Relaxed point defects in EuCa5Mn2N6 (Pm)

Each is one defect in a periodic cell, named by the atoms that it adds and removes. Nearby atoms may have rearranged, and its site needn't be the most stable one. Unless it was free, the lattice is the bulk crystal's, which may come from another functional.

One interstitial He atom (Ca20Eu4HeMn8N24, net moment 44 μB), relaxed in r2SCAN with the lattice free:
57
Lattice="-10.8488 0.001 -6.2304 -14.4874 -4.9888 0.0396 -28.976 0.0031 0.0794" pbc="T T T"
Ca -49.343 -4.961 -5.589
Ca -42.111 -4.965 -5.596
Ca -34.922 -4.974 -5.599
Ca -27.61 -4.973 -5.632
N -42.377 -2.471 -5.464
N -35.118 -2.472 -5.482
N -27.899 -2.477 -5.504
N -20.649 -2.475 -5.517
Eu -45.452 -4.96 -4.463
Eu -38.211 -4.965 -4.483
Eu -30.92 -4.976 -4.477
Eu -23.71 -4.97 -4.532
N -30.72 -2.475 -4.373
N -23.466 -2.471 -4.365
N -16.218 -2.476 -4.384
N -37.949 -2.471 -4.336
Mn -14.479 -2.476 -4.155
Mn -36.212 -2.472 -4.104
Mn -28.983 -2.476 -4.122
Mn -21.729 -2.472 -4.13
Ca -40.535 -2.473 -3.868
Ca -33.303 -2.465 -3.852
Ca -26.057 -2.473 -3.914
Ca -18.801 -2.476 -3.934
N -33.235 -4.961 -3.678
N -26.005 -4.969 -3.663
N -47.755 -4.963 -3.594
N -40.512 -4.969 -3.634
N -35.52 -2.476 -2.49
N -28.286 -2.475 -2.509
N -21.044 -2.472 -2.507
N -13.784 -2.474 -2.541
Ca -21.061 -4.972 -2.268
Ca -42.808 -4.968 -2.161
Ca -35.568 -4.966 -2.157
Ca -28.302 -4.97 -2.191
Mn -39.855 -4.968 -1.985
Mn -32.593 -4.968 -2.015
Mn -25.343 -4.968 -2.016
Mn -18.125 -4.972 -2.03
N -45.335 -4.971 -1.756
N -38.091 -4.963 -1.793
N -30.834 -4.972 -1.798
N -23.577 -4.966 -1.791
Ca -23.382 -2.463 -1.67
Ca -37.833 -2.477 -1.595
Ca -30.586 -2.472 -1.602
Ca -16.089 -2.479 -1.649
N -40.941 -4.967 -0.586
N -33.67 -4.967 -0.616
N -26.434 -4.968 -0.626
N -19.238 -4.966 -0.645
Ca -26.658 -2.469 -0.552
Ca -19.359 -2.464 -0.582
Ca -12.163 -2.479 -0.586
Ca -33.891 -2.478 -0.521
He -21.749 -3.691 0.041
